Relaxed surfaces of Ta2BeSi (P21/m)

Miller indices refer to the conventional cell with roughly a = 5.0 Å, b = 3.5 Å, c = 6.9 Å, beta = 110.3°. A slab's termination, or an adsorbate's site, needn't be the most stable one. Unless it was free, the lattice is the bulk crystal's, which may come from another functional.

A (100) slab (4 Be, 4 Si and 8 Ta atoms), relaxed in r2SCAN:
16
Lattice="3.4838 0 0 0 6.8771 0 0 0 22.9243" pbc="T T F"
Si 0.871 0.85 7.415
Be 0.871 4.28 7.472
Ta 2.613 5.995 8.232
Ta 2.613 2.577 8.262
Ta 0.871 4.267 10.007
Ta 0.871 0.888 10.082
Be 2.613 2.586 10.766
Si 2.613 6.005 10.821
Si 0.871 2.593 12.104
Be 0.871 6.013 12.158
Ta 2.613 0.833 12.843
Ta 2.613 4.332 12.918
Ta 0.871 2.604 14.692
Ta 0.871 6.022 14.662
Si 2.613 0.872 15.509
Be 2.613 4.318 15.453

A (100) slab with H added as an adsorbate (8 Be, 1 H, 8 Si and 16 Ta atoms), relaxed in r2SCAN with the first 16 atoms held:
33
Lattice="-6.9675 0 0 -3.4838 -6.8771 0 0 0 22.9243" pbc="T T F"
Si -9.58 -6.027 6.165
Si -6.097 -6.027 6.165
Be -6.097 -2.597 6.222
Be -2.613 -2.597 6.222
Ta -7.838 -4.301 7.012
Ta -4.355 -4.301 7.012
Ta -4.355 -0.882 6.982
Ta -0.871 -0.882 6.982
Ta -9.58 -5.989 8.832
Ta -6.097 -5.989 8.832
Ta -6.097 -2.61 8.757
Ta -2.613 -2.61 8.757
Be -7.838 -4.292 9.516
Be -4.355 -4.292 9.516
Si -4.355 -0.872 9.571
Si -0.871 -0.872 9.571
Si -6.097 -4.291 10.86
Si -2.613 -4.288 10.855
Be -6.097 -0.862 10.917
Be -2.613 -0.867 10.91
Ta -7.84 -6.047 11.609
Ta -4.354 -6.047 11.608
Ta -7.839 -2.549 11.658
Ta -4.353 -2.549 11.657
Ta -6.096 -4.284 13.443
Ta -2.613 -4.295 13.439
Ta -6.096 -0.86 13.415
Ta -2.613 -0.852 13.41
Be -7.891 -2.568 14.193
Be -4.306 -2.568 14.194
Si -7.838 -6.015 14.276
Si -4.356 -6.015 14.276
H -6.087 -2.575 14.559

A (100) slab with H added as an adsorbate (8 Be, 1 H, 8 Si and 16 Ta atoms), relaxed in r2SCAN with the first 16 atoms held:
33
Lattice="-6.9675 0 0 -3.4838 -6.8771 0 0 0 22.9243" pbc="T T F"
Si -9.58 -6.027 6.165
Si -6.097 -6.027 6.165
Be -6.097 -2.597 6.222
Be -2.613 -2.597 6.222
Ta -7.838 -4.301 7.012
Ta -4.355 -4.301 7.012
Ta -4.355 -0.882 6.982
Ta -0.871 -0.882 6.982
Ta -9.58 -5.989 8.832
Ta -6.097 -5.989 8.832
Ta -6.097 -2.61 8.757
Ta -2.613 -2.61 8.757
Be -7.838 -4.292 9.516
Be -4.355 -4.292 9.516
Si -4.355 -0.872 9.571
Si -0.871 -0.872 9.571
Si -6.102 -4.287 10.845
Si -2.608 -4.288 10.845
Be -6.097 -0.861 10.928
Be -2.612 -0.861 10.928
Ta -7.838 -6.047 11.611
Ta -4.355 -6.035 11.599
Ta -4.355 -2.561 11.639
Ta -7.839 -2.535 11.673
Ta -6.07 -4.261 13.413
Ta -2.641 -4.26 13.413
Ta -6.064 -0.868 13.451
Ta -2.646 -0.868 13.45
Si -7.839 -5.851 14.241
Be -7.839 -2.566 14.215
Be -4.355 -2.621 14.211
Si -4.355 -6.032 14.27
H -4.357 -1.171 14.591
